Relaxed structures from a DFT study of an O vacancy holding one H in amorphous In-Ga-Zn oxide (In:Ga:Zn = 1:4:1)

They can include metastable forms and reference structures, such as a clean host or a free molecule. Learned potentials proposed many of the starting structures, and made any amorphous part.

A periodic cell (Ga48HIn12O101Zn12, charge -1), relaxed in HSE06:
174
Lattice="13.0809 0 0 0 13.0809 0 0 0 13.0809" pbc="T T T"
O 4.387 8.491 0.137
Ga 1.274 11.038 0.206
O 9.438 1.806 0.426
O 12.941 1.863 0.649
O 9.346 8.547 0.634
O 2.174 12.64 0.579
O 1.434 7.124 0.744
O 3.192 3.98 1.118
Ga 4.839 4.798 1.121
O 8.106 12.698 1.217
In 6.696 1.712 1.337
O 4.761 11.237 1.268
O 9.331 5.146 1.388
Zn 6.665 11.404 1.394
Ga 11.337 12.11 1.44
O 6.317 3.864 1.534
O 12.514 5.674 1.532
O 11.881 8.369 1.451
O 12.969 11.402 1.466
O 1.967 10.001 1.691
Ga 4.98 8.029 1.768
O 6.797 8.249 1.83
Ga 9.896 1.926 2.191
O 4.554 6.282 2.223
Ga 0.349 7.257 2.229
Ga 10.285 9.034 2.154
Ga 2.023 0.054 2.32
Ga 10.966 4.995 2.252
Ga 12.873 2.276 2.377
Ga 3.545 10.567 2.42
O 10.382 10.815 2.38
O 3.306 1.373 2.542
O 11.226 3.163 2.527
O 10.692 0.347 2.554
Ga 2.774 3.1 2.626
Zn 7.813 4.469 2.562
O 8.299 2.491 2.843
Zn 9.007 12.094 2.837
Zn 0.338 10.15 2.902
O 0.471 0.657 3.139
O 1.04 3.388 3.14
O 6.086 0.881 3.173
O 4.325 9.069 3.201
O 7.233 10.75 3.298
Ga 7.446 8.91 3.383
O 1.74 6.349 3.549
O 3.14 12.071 3.46
O 9.231 8.5 3.553
Ga 3.498 5.867 3.694
O 0.153 8.355 3.709
Ga 4.475 0.329 3.842
O 3.708 4.021 3.941
O 10.769 5.672 3.962
O 7.78 5.653 4.053
Zn 7.401 1.714 4.444
Zn 9.266 6.836 4.478
Zn 0.719 4.518 4.644
O 0.039 11.192 4.563
O 8.525 12.684 4.619
Ga 13.079 13.027 4.789
O 6.662 8.544 5.027
Ga 7.095 11.534 4.976
O 4.457 6.524 5.116
Ga 1.106 7.509 5.089
O 6.372 3.282 5.164
In 4.536 8.629 5.238
O 4.083 1.376 5.339
O 5.504 12.336 5.3
Ga 4.566 3.126 5.388
O 12.218 3.496 5.361
O 11.518 0.629 5.475
Ga 10.902 4.711 5.537
Ga 7.415 4.738 5.555
Ga 9.772 0.355 5.746
O 2.534 8.534 5.726
O 8.708 1.806 5.976
O 0.966 5.868 5.953
O 1.054 0.757 6.077
Ga 0.226 10.266 6.124
O 9.162 4.425 6.253
O 9.008 7.444 6.383
O 7.781 10.585 6.459
O 0.197 8.494 6.644
Ga 7.649 8.707 6.596
O 3.795 4.168 6.714
Ga 4.95 0.322 6.781
Ga 4.644 5.789 6.788
O 11.517 5.896 6.811
In 12.644 2.147 6.918
O 6.481 5.519 6.941
O 1.617 11.145 6.914
O 4.78 9.703 7.021
O 11.863 10.595 7.25
Ga 9.114 2.915 7.388
O 9.707 12.613 7.425
Ga 3.314 10.678 7.52
Zn 2.113 8.143 7.63
O 3.629 12.462 7.602
Ga 1.754 12.936 7.585
Ga 0.231 5.491 7.651
Ga 10.207 6.804 7.678
O 4.952 1.904 7.785
O 0.777 3.714 7.777
Ga 8.123 11.763 7.881
O 6.741 12.984 7.939
O 10.774 2.611 8.096
O 4.085 6.931 8.066
Ga 11.388 12.076 8.075
O 12.481 0.458 8.197
O 6.968 8.159 8.222
In 2.832 3.189 8.279
Zn 12.203 8.988 8.309
O 1.979 1.395 8.641
O 7.782 2.881 8.62
O 1.592 6.558 8.618
In 7.425 6.18 8.66
O 10.43 8.33 8.701
Ga 6.459 1.573 8.756
O 9.409 5.697 8.935
O 2.847 9.549 8.938
In 5.025 8.746 9
O 12.348 6.057 9.242
O 8.531 10.675 9.28
O 1.499 12.096 9.554
In 11.036 1.236 9.668
Ga 3.237 6.259 9.731
O 0.332 8.958 9.806
O 3.297 4.391 9.904
O 11.002 12.131 9.875
Ga 9.457 9.175 9.995
Ga 1.228 0.732 10.194
O 6.561 5.251 10.197
Ga 0.526 7.135 10.196
Ga 1.51 10.37 10.31
O 5.336 10.258 10.368
Zn 7.296 3.497 10.509
In 10.916 5.376 10.505
O 4.685 7.3 10.508
O 6.207 1.895 10.55
O 12.722 1.456 10.788
In 7.228 10.743 10.924
O 9.548 1.389 11.032
O 2.101 6.839 11.141
O 8.057 8.749 11.085
O 10.789 9.604 11.236
Ga 11.517 11.302 11.404
O 2.006 1.757 11.541
Ga 5.764 6.248 11.511
O 7.636 12.66 11.56
O 11.434 3.703 11.668
O 0.197 11.059 11.741
O 8.57 4.085 11.835
O 9.886 6.541 11.826
O 12.527 6.738 11.77
In 3.139 3.654 11.939
O 2.476 10.078 11.942
O 4.726 12.649 11.877
Ga 6.164 0.72 11.991
Ga 0.104 2.639 12.136
Ga 9.881 2.839 12.087
O 1.083 4.231 12.229
In 4.555 10.518 12.35
O 4.651 5.146 12.417
Zn 3.313 0.67 12.547
H 4.245 2.25 12.514
Ga 9.04 0.118 12.644
Zn 2.646 8.039 12.583
In 11.099 8.054 12.602
O 7.111 6.691 12.739
Ga 8.653 5.645 12.817
O 10.635 12.208 12.783
O 6.783 10.165 12.915
Ga 0.509 5.782 12.978
Ga 7.644 8.522 13.031

A periodic cell (Ga48HIn12O101Zn12, charge +1), relaxed in r2SCAN:
174
Lattice="13.0809 0 0 0 13.0809 0 0 0 13.0809" pbc="T T T"
O 5.383 0.727 0.055
O 4.398 8.155 0.147
Zn 3.506 0.776 0.193
Ga 1.295 10.905 0.204
O 9.543 1.824 0.437
O 2.136 12.538 0.471
O 9.333 8.543 0.669
O 12.915 1.809 0.753
O 1.431 7.043 0.801
O 3.371 3.607 0.984
Ga 4.879 4.664 1.079
O 4.631 11.114 1.11
O 7.982 12.849 1.167
O 9.266 5.055 1.314
Zn 6.527 11.507 1.312
O 6.401 3.753 1.403
In 6.744 1.641 1.469
O 12.419 5.73 1.526
O 11.911 8.479 1.471
Ga 11.394 12.166 1.528
O 1.871 9.832 1.664
O 0.044 11.621 1.673
Ga 4.977 7.846 1.836
O 6.774 8.207 1.827
Ga 9.904 1.956 2.223
Ga 10.882 5.028 2.228
O 4.548 6.091 2.235
Ga 10.276 9.069 2.183
Ga 1.674 12.933 2.222
O 3.131 1.193 2.3
Ga 0.327 7.269 2.263
Ga 3.463 10.451 2.358
O 10.37 10.861 2.375
Ga 12.852 2.336 2.477
O 10.614 0.347 2.618
Ga 2.791 2.973 2.611
O 11.201 3.213 2.569
Zn 7.779 4.427 2.563
Zn 8.933 12.123 2.79
O 8.282 2.447 2.891
Zn 0.311 10.125 2.98
O 1.081 3.473 3.057
O 5.985 0.778 3.188
O 4.276 8.983 3.161
O 7.201 10.817 3.203
O 0.423 0.747 3.267
Ga 7.408 8.972 3.343
O 2.97 11.954 3.345
O 1.732 6.328 3.575
O 9.191 8.557 3.573
Ga 4.295 0.233 3.679
Ga 3.477 5.732 3.732
O 0.114 8.338 3.758
O 3.711 3.887 3.936
O 10.704 5.744 3.916
O 7.734 5.627 4.024
Zn 9.17 6.857 4.443
Zn 7.385 1.639 4.502
Zn 0.755 4.565 4.602
O 0.054 11.202 4.635
O 8.427 12.747 4.602
Ga 7.022 11.535 4.94
Ga 0.026 13.04 4.894
O 6.355 3.25 5.029
O 6.599 8.606 4.984
O 3.866 1.279 5.148
O 4.385 6.517 5.122
Ga 1.1 7.512 5.123
O 5.338 12.165 5.198
O 12.227 3.533 5.276
In 4.478 8.642 5.25
O 11.503 0.638 5.523
Ga 4.602 2.94 5.521
Ga 7.405 4.672 5.527
Ga 10.896 4.744 5.455
Ga 9.744 0.327 5.753
O 2.476 8.616 5.755
O 8.716 1.796 6.038
O 0.978 5.866 5.98
O 1.064 0.827 6.162
O 9.182 4.412 6.213
Ga 0.158 10.272 6.207
O 8.921 7.425 6.357
O 7.793 10.597 6.4
Ga 7.611 8.738 6.549
Ga 4.737 0.219 6.558
O 3.737 4.115 6.717
O 0.155 8.483 6.696
Ga 4.599 5.743 6.774
O 11.482 5.923 6.764
In 12.558 2.162 6.865
O 6.442 5.457 6.899
O 4.703 9.772 7.034
O 5.205 1.87 7.234
O 1.444 11.184 7.151
O 11.752 10.558 7.294
Ga 9.212 2.935 7.405
O 9.73 12.594 7.434
Ga 0.137 5.549 7.634
Ga 10.139 6.788 7.627
Ga 3.215 10.736 7.551
O 3.521 12.524 7.639
Zn 2.02 8.208 7.664
O 0.598 3.747 7.808
Ga 1.567 13.014 7.792
Ga 8.162 11.715 7.873
O 6.766 12.863 7.979
O 4.113 6.916 8.071
Ga 11.382 12.075 8.129
O 12.601 0.399 8.216
O 10.843 2.582 8.178
O 6.923 8.225 8.193
In 2.579 3.337 8.266
Ga 6.544 1.545 8.441
Zn 12.137 8.971 8.363
O 7.802 2.913 8.548
In 7.353 6.225 8.595
O 1.558 6.582 8.614
O 10.382 8.26 8.719
O 2.094 1.452 8.82
O 9.332 5.655 8.869
In 4.989 8.813 8.973
O 2.829 9.559 8.98
O 12.296 6.053 9.253
O 8.568 10.64 9.291
Ga 3.213 6.321 9.695
In 11.367 1.262 9.81
O 0.321 8.945 9.812
O 1.634 12.149 9.824
O 3.247 4.452 9.876
Ga 9.398 9.093 10.004
O 11.114 12.176 9.952
O 6.435 5.327 10.142
O 6.005 1.941 10.196
Ga 0.485 7.113 10.208
Zn 7.175 3.571 10.318
Ga 1.52 10.336 10.353
O 5.286 10.373 10.413
Ga 1.697 0.798 10.52
In 10.792 5.382 10.457
O 4.607 7.425 10.551
O 0.024 1.554 10.931
In 7.245 10.758 10.913
O 9.703 1.33 11.034
O 7.967 8.713 11.089
O 2.054 6.73 11.162
O 10.709 9.588 11.239
Ga 5.687 6.309 11.511
Ga 11.498 11.243 11.454
O 7.669 12.698 11.505
O 8.57 4.155 11.6
Ga 6.471 1.037 11.69
O 2.769 1.719 11.711
O 11.363 3.686 11.669
O 9.84 6.576 11.822
O 12.491 6.752 11.781
In 3.019 3.796 11.883
O 0.139 10.839 11.855
Ga 9.755 2.85 12.043
O 2.491 9.915 11.966
Ga 12.923 2.75 12.313
O 0.991 4.202 12.337
O 4.646 5.078 12.379
In 4.596 10.056 12.363
H 7.386 2.11 12.504
Ga 9.118 0.153 12.614
Zn 2.577 7.914 12.607
In 11.088 8.068 12.629
O 7.055 6.663 12.746
Ga 8.597 5.623 12.758
O 6.775 10.16 12.92
O 10.671 12.191 12.857
Ga 0.419 5.795 13.006
Ga 7.635 8.489 13.055

A periodic cell (Ga48HIn12O101Zn12, charge +1), relaxed in HSE06:
174
Lattice="13.0809 0 0 0 13.0809 0 0 0 13.0809" pbc="T T T"
O 5.376 0.75 0.053
Zn 3.497 0.798 0.178
O 4.374 8.163 0.158
Ga 1.295 10.933 0.206
O 9.577 1.811 0.419
O 2.138 12.557 0.491
O 12.909 1.848 0.727
O 9.32 8.539 0.662
O 1.405 7.049 0.811
O 3.352 3.615 0.994
Ga 4.866 4.658 1.087
O 4.64 11.104 1.09
O 7.979 12.848 1.163
O 9.261 5.055 1.328
Zn 6.541 11.484 1.301
O 6.377 3.74 1.424
In 6.735 1.636 1.468
O 12.406 5.718 1.531
O 11.877 8.446 1.47
Ga 11.388 12.147 1.518
O 1.883 9.86 1.661
O 0.034 11.609 1.658
Ga 4.966 7.843 1.836
O 6.76 8.2 1.823
Ga 9.909 1.945 2.205
Ga 10.875 5.012 2.242
O 4.537 6.089 2.239
Ga 10.256 9.061 2.176
Ga 1.707 12.943 2.24
O 3.142 1.208 2.32
Ga 0.291 7.267 2.259
Ga 3.481 10.458 2.347
O 10.361 10.849 2.362
Ga 12.859 2.337 2.453
O 10.614 0.335 2.598
Ga 2.79 2.982 2.627
O 11.202 3.199 2.571
Zn 7.772 4.416 2.568
Zn 8.935 12.12 2.783
O 8.287 2.434 2.868
Zn 0.334 10.136 2.983
O 1.077 3.457 3.071
O 0.423 0.742 3.246
O 5.991 0.787 3.189
O 4.28 8.989 3.16
O 7.197 10.804 3.205
Ga 7.391 8.962 3.34
O 3.003 11.962 3.337
O 1.731 6.313 3.591
O 9.172 8.543 3.558
Ga 4.311 0.247 3.689
Ga 3.476 5.731 3.744
O 0.124 8.339 3.746
O 10.699 5.727 3.929
O 3.705 3.89 3.955
O 7.74 5.61 4.038
Zn 9.169 6.854 4.446
Zn 7.393 1.65 4.493
Zn 0.739 4.564 4.61
O 0.079 11.217 4.633
O 8.443 12.723 4.6
Ga 7.034 11.527 4.938
Ga 0.026 13.053 4.882
O 6.357 3.256 5.041
O 6.586 8.609 4.984
O 4.381 6.515 5.135
Ga 1.101 7.51 5.114
O 3.88 1.28 5.16
In 4.469 8.636 5.246
O 5.365 12.18 5.204
O 12.214 3.54 5.304
O 11.507 0.632 5.519
Ga 4.612 2.937 5.542
Ga 7.404 4.673 5.544
Ga 10.886 4.747 5.48
Ga 9.752 0.311 5.744
O 2.478 8.602 5.742
O 8.727 1.779 6.024
O 0.949 5.878 5.986
O 1.055 0.838 6.157
O 9.177 4.396 6.229
Ga 0.181 10.288 6.202
O 8.913 7.434 6.362
O 7.788 10.588 6.404
Ga 7.594 8.734 6.549
Ga 4.752 0.218 6.561
O 3.752 4.103 6.748
O 0.166 8.503 6.684
Ga 4.598 5.741 6.785
O 11.462 5.931 6.784
In 12.556 2.162 6.867
O 6.44 5.458 6.913
O 4.686 9.754 7.032
O 1.47 11.201 7.134
O 5.247 1.855 7.226
O 11.782 10.58 7.285
Ga 9.211 2.904 7.397
O 9.738 12.573 7.418
Ga 0.125 5.562 7.641
Ga 10.129 6.814 7.636
Ga 3.227 10.746 7.562
O 3.535 12.53 7.64
Zn 2.025 8.207 7.655
O 0.585 3.76 7.809
Ga 1.585 13.028 7.775
Ga 8.172 11.706 7.872
O 6.782 12.847 8.006
O 4.094 6.911 8.076
Ga 11.394 12.087 8.118
O 12.608 0.408 8.212
O 10.84 2.552 8.169
O 6.9 8.212 8.186
In 2.551 3.367 8.278
Zn 12.15 8.987 8.345
Ga 6.556 1.524 8.456
O 7.819 2.882 8.554
In 7.346 6.231 8.601
O 1.545 6.593 8.62
O 10.39 8.289 8.71
O 2.105 1.469 8.8
O 9.323 5.701 8.891
In 4.976 8.801 8.972
O 2.831 9.568 8.978
O 12.292 6.07 9.264
O 8.566 10.643 9.3
Ga 3.196 6.331 9.705
In 11.369 1.256 9.804
O 0.325 8.967 9.809
O 1.65 12.166 9.817
O 3.215 4.464 9.891
O 11.134 12.175 9.942
Ga 9.42 9.117 10.005
O 6.441 5.316 10.134
O 6.027 1.923 10.209
Ga 0.479 7.139 10.211
Zn 7.182 3.562 10.31
O 5.293 10.341 10.419
Ga 1.524 10.355 10.356
Ga 1.697 0.818 10.495
In 10.795 5.398 10.454
O 4.617 7.404 10.543
O 0.025 1.577 10.905
In 7.241 10.743 10.909
O 9.71 1.317 11.023
O 7.997 8.721 11.087
O 2.046 6.765 11.16
O 10.728 9.586 11.248
Ga 11.508 11.246 11.449
Ga 5.685 6.281 11.503
O 7.667 12.673 11.517
O 11.349 3.687 11.63
O 8.547 4.131 11.63
Ga 6.48 1.015 11.698
O 2.758 1.739 11.697
O 9.852 6.544 11.845
O 12.488 6.774 11.787
O 0.154 10.874 11.846
In 3.005 3.805 11.892
Ga 9.754 2.838 12.024
O 2.492 9.938 11.967
Ga 12.916 2.772 12.283
O 0.982 4.224 12.327
O 4.643 5.062 12.385
In 4.593 10.041 12.36
H 7.416 2.07 12.531
Ga 9.118 0.148 12.613
Zn 2.549 7.935 12.626
In 11.067 8.061 12.631
O 7.059 6.657 12.725
Ga 8.594 5.605 12.768
O 10.666 12.179 12.849
O 6.767 10.138 12.905
Ga 0.4 5.806 13.009
Ga 7.633 8.478 13.041

A periodic cell (Ga48HIn12O101Zn12, charge +1), relaxed in r2SCAN:
174
Lattice="13.0809 0 0 0 13.0809 0 0 0 13.0809" pbc="T T T"
O 4.446 8.349 0.078
O 9.359 1.716 0.299
Ga 1.221 10.886 0.268
O 2.075 12.53 0.591
O 12.848 1.79 0.65
O 1.426 7.132 0.726
O 9.307 8.444 0.659
O 3.387 3.639 0.896
Ga 4.813 4.817 1.035
In 6.572 1.926 1.291
O 9.309 5.124 1.329
O 4.613 11.108 1.286
O 11.877 8.411 1.436
Ga 11.309 12.112 1.432
O 6.36 4.021 1.469
O 12.472 5.699 1.484
Zn 6.502 11.159 1.552
O 12.954 11.432 1.556
O 7.646 12.735 1.736
Ga 4.941 7.995 1.777
O 1.853 9.866 1.756
O 6.757 8.248 1.873
Ga 9.808 1.898 2.098
O 4.42 6.251 2.136
Ga 10.938 4.997 2.204
Ga 0.333 7.273 2.222
Ga 10.251 8.989 2.156
O 10.288 10.793 2.269
Ga 1.888 13.052 2.333
Ga 12.807 2.276 2.386
O 11.144 3.143 2.439
H 7.06 0.028 2.455
O 10.553 0.309 2.516
O 3.221 1.272 2.481
Ga 2.751 3.025 2.486
Ga 3.414 10.481 2.489
Zn 7.832 4.538 2.571
O 8.231 2.509 2.765
O 1.032 3.429 2.975
Zn 0.218 10.115 2.964
Zn 9.008 11.992 2.971
O 0.375 0.662 3.153
O 5.977 1.001 3.164
O 4.253 8.993 3.219
O 7.146 10.658 3.425
O 1.663 6.331 3.507
Ga 7.409 8.82 3.468
O 3.033 12.02 3.493
O 9.225 8.517 3.597
Ga 3.429 5.864 3.657
O 0.054 8.323 3.737
Ga 4.379 0.318 3.834
O 3.684 4.002 3.771
O 10.773 5.683 3.913
O 7.794 5.712 4.046
Zn 7.392 1.744 4.442
Zn 0.732 4.587 4.507
Zn 9.314 6.845 4.503
O 13.026 11.175 4.619
O 8.438 12.696 4.68
Ga 13.025 13.014 4.809
O 6.364 3.327 5.072
O 4.412 6.515 5.054
Ga 1.034 7.533 5.12
O 6.621 8.46 5.105
Ga 7.017 11.516 5.065
Ga 4.55 3.162 5.235
O 12.254 3.507 5.196
O 4.015 1.424 5.304
In 4.486 8.62 5.279
O 5.432 12.375 5.289
O 11.464 0.66 5.459
Ga 10.922 4.696 5.474
Ga 7.436 4.75 5.532
O 2.463 8.585 5.734
Ga 9.719 0.379 5.785
O 0.991 5.863 5.918
O 1.058 0.773 6.027
O 8.674 1.848 5.995
O 9.188 4.431 6.226
Ga 0.099 10.272 6.202
O 9.019 7.435 6.392
O 7.754 10.578 6.515
O 3.793 4.178 6.589
Ga 7.658 8.696 6.624
Ga 4.652 5.787 6.73
O 0.118 8.484 6.681
Ga 4.833 0.366 6.757
In 12.661 2.181 6.786
O 11.54 5.858 6.775
O 6.49 5.531 6.905
O 4.724 9.777 7.018
O 1.435 11.144 7.105
O 11.709 10.55 7.324
Ga 9.147 2.945 7.418
Ga 3.225 10.727 7.531
O 3.494 12.511 7.545
O 9.677 12.655 7.473
Ga 0.265 5.462 7.605
Ga 10.214 6.739 7.649
Zn 2.034 8.225 7.641
O 0.814 3.686 7.701
Ga 1.568 12.977 7.654
O 4.923 1.918 7.802
Ga 8.104 11.77 7.924
O 10.861 2.619 8.041
O 4.139 6.946 8.014
O 6.707 12.969 7.961
O 12.585 0.38 8.109
Ga 11.331 12.083 8.124
In 2.905 3.142 8.162
O 7.009 8.203 8.277
Zn 12.137 8.963 8.379
O 7.769 2.907 8.616
In 7.425 6.189 8.63
O 1.613 6.588 8.575
O 1.996 1.411 8.687
Ga 6.462 1.567 8.736
O 10.403 8.207 8.779
O 9.4 5.593 8.882
In 5.021 8.791 8.967
O 2.839 9.569 8.966
O 12.398 5.983 9.215
O 8.578 10.726 9.349
In 11.43 1.359 9.647
Ga 3.236 6.272 9.64
O 3.302 4.399 9.794
O 0.346 8.934 9.801
O 1.602 12.136 9.782
Ga 9.371 9.113 9.99
O 11.095 12.263 9.953
O 6.486 5.325 10.172
Ga 0.534 7.104 10.166
Ga 1.629 0.807 10.379
Ga 1.541 10.344 10.357
O 5.356 10.283 10.373
Zn 7.174 3.567 10.451
In 10.891 5.45 10.46
O 4.582 7.377 10.497
O 6.224 1.879 10.558
O 0.008 1.634 10.839
O 9.765 1.531 10.854
In 7.236 10.79 10.979
O 2.071 6.692 11.146
O 7.98 8.751 11.114
O 10.72 9.592 11.204
Ga 11.555 11.222 11.371
Ga 5.696 6.345 11.487
O 2.714 1.715 11.588
O 11.36 3.765 11.722
O 12.474 6.743 11.722
O 7.748 12.699 11.68
In 3.035 3.792 11.81
O 8.423 4.101 11.834
O 9.806 6.561 11.778
O 0.172 10.852 11.814
Ga 6.245 0.748 12.034
O 2.491 9.983 11.989
O 4.92 12.557 11.991
Ga 9.769 2.936 12.067
Ga 9.37 0.245 12.157
Ga 12.937 2.789 12.261
O 1.016 4.221 12.291
O 4.61 5.136 12.324
In 4.571 10.384 12.353
Zn 2.673 7.95 12.527
In 11.063 8.056 12.59
Zn 3.424 0.329 12.711
O 10.693 12.203 12.734
Ga 8.579 5.678 12.799
O 7.025 6.701 12.758
Ga 0.466 5.834 12.949
O 6.788 10.177 12.975
Ga 7.604 8.506 13.059

A periodic cell (Ga48HIn12O101Zn12, charge +1), relaxed in HSE06:
174
Lattice="13.0809 0 0 0 13.0809 0 0 0 13.0809" pbc="T T T"
O 4.421 8.358 0.092
O 9.383 1.71 0.282
Ga 1.218 10.918 0.268
O 12.842 1.825 0.619
O 2.071 12.555 0.612
O 1.403 7.133 0.74
O 9.295 8.434 0.652
O 3.361 3.656 0.911
Ga 4.797 4.816 1.046
In 6.559 1.927 1.296
O 9.307 5.123 1.339
O 4.62 11.097 1.274
O 11.842 8.367 1.444
Ga 11.283 12.081 1.413
O 6.329 4.008 1.498
O 12.466 5.678 1.495
Zn 6.508 11.142 1.545
O 12.913 11.384 1.518
O 7.646 12.715 1.732
Ga 4.931 7.996 1.78
O 1.862 9.907 1.758
O 6.743 8.241 1.874
Ga 9.813 1.885 2.081
O 4.407 6.252 2.143
Ga 10.931 4.979 2.219
Ga 0.309 7.256 2.23
Ga 10.228 8.972 2.152
O 10.265 10.772 2.255
H 7.067 0.021 2.439
Ga 12.816 2.269 2.357
O 11.148 3.125 2.438
Ga 1.937 13.074 2.353
O 10.549 0.292 2.489
O 3.245 1.297 2.51
Ga 2.751 3.039 2.508
Ga 3.429 10.49 2.484
Zn 7.824 4.532 2.571
O 8.237 2.499 2.744
O 1.028 3.41 2.988
Zn 0.231 10.121 2.96
Zn 9.005 11.984 2.966
O 0.388 0.652 3.127
O 5.997 0.994 3.161
O 4.252 8.999 3.222
O 7.13 10.648 3.434
O 1.655 6.313 3.521
Ga 7.391 8.815 3.469
O 3.077 12.033 3.488
O 9.202 8.501 3.586
Ga 3.424 5.867 3.669
O 0.065 8.322 3.728
O 3.676 4.01 3.796
Ga 4.41 0.327 3.852
O 10.76 5.662 3.925
O 7.794 5.69 4.062
Zn 7.399 1.761 4.433
Zn 0.714 4.584 4.516
Zn 9.303 6.84 4.505
O 13.054 11.188 4.611
O 8.463 12.659 4.686
Ga 13.029 13.026 4.791
O 6.362 3.328 5.088
O 4.401 6.519 5.068
Ga 1.029 7.534 5.12
O 6.606 8.461 5.106
Ga 7.029 11.51 5.07
O 12.241 3.516 5.229
O 4.032 1.428 5.314
Ga 4.552 3.166 5.255
In 4.476 8.62 5.275
O 5.463 12.398 5.302
O 11.47 0.652 5.451
Ga 10.909 4.7 5.499
Ga 7.432 4.747 5.552
O 2.464 8.572 5.726
Ga 9.73 0.361 5.776
O 0.96 5.873 5.926
O 1.051 0.787 6.017
O 8.686 1.828 5.979
O 9.18 4.411 6.243
Ga 0.125 10.287 6.191
O 9.003 7.44 6.397
O 7.745 10.57 6.526
O 3.802 4.178 6.613
Ga 7.638 8.692 6.626
Ga 4.648 5.795 6.741
O 0.13 8.504 6.67
Ga 4.85 0.375 6.767
In 12.661 2.182 6.791
O 11.517 5.87 6.793
O 6.483 5.53 6.918
O 4.708 9.759 7.019
O 1.462 11.162 7.082
O 11.743 10.573 7.309
Ga 9.146 2.912 7.409
Ga 3.236 10.735 7.541
O 3.511 12.514 7.54
O 9.689 12.636 7.46
Ga 0.25 5.476 7.615
Zn 2.047 8.218 7.636
Ga 1.596 12.992 7.625
O 0.798 3.7 7.709
Ga 10.202 6.77 7.657
O 4.946 1.916 7.807
Ga 8.116 11.764 7.928
O 10.856 2.594 8.037
O 4.116 6.946 8.02
O 6.726 12.959 7.982
O 12.594 0.395 8.104
Ga 11.35 12.095 8.109
In 2.878 3.177 8.174
O 6.98 8.189 8.269
Zn 12.153 8.981 8.361
O 7.787 2.877 8.62
In 7.415 6.195 8.635
O 1.599 6.595 8.585
O 2.015 1.424 8.662
Ga 6.47 1.552 8.749
O 10.406 8.25 8.759
O 9.391 5.646 8.903
In 5.008 8.784 8.972
O 2.841 9.578 8.964
O 12.387 6.012 9.223
O 8.578 10.733 9.363
In 11.432 1.35 9.641
Ga 3.22 6.282 9.653
O 3.277 4.409 9.81
O 0.35 8.956 9.801
O 1.625 12.153 9.77
O 11.121 12.257 9.936
Ga 9.397 9.138 9.996
O 6.497 5.309 10.166
Ga 0.528 7.129 10.172
Ga 1.629 0.824 10.348
Zn 7.191 3.555 10.446
O 5.363 10.257 10.384
Ga 1.546 10.366 10.357
In 10.892 5.463 10.456
O 4.6 7.352 10.488
O 6.242 1.865 10.568
O 9.778 1.512 10.849
O 0.014 1.657 10.806
In 7.233 10.774 10.98
O 2.066 6.73 11.146
O 8.009 8.759 11.112
O 10.745 9.588 11.218
Ga 11.567 11.225 11.364
Ga 5.697 6.311 11.48
O 2.708 1.725 11.569
O 11.354 3.763 11.678
O 12.473 6.756 11.73
O 7.746 12.68 11.686
In 3.026 3.791 11.821
O 8.429 4.087 11.846
O 9.822 6.54 11.796
O 0.192 10.899 11.796
Ga 6.248 0.73 12.036
Ga 9.776 2.924 12.047
O 2.491 10.007 11.992
O 4.914 12.554 11.994
Ga 9.363 0.237 12.152
Ga 12.938 2.809 12.227
O 1.013 4.239 12.281
O 4.614 5.111 12.33
In 4.569 10.377 12.353
Zn 2.644 7.975 12.55
In 11.05 8.049 12.598
Zn 3.407 0.329 12.686
O 7.033 6.691 12.737
O 10.68 12.189 12.717
Ga 8.585 5.665 12.803
Ga 0.451 5.84 12.957
Ga 7.602 8.494 13.045
O 6.781 10.156 12.964
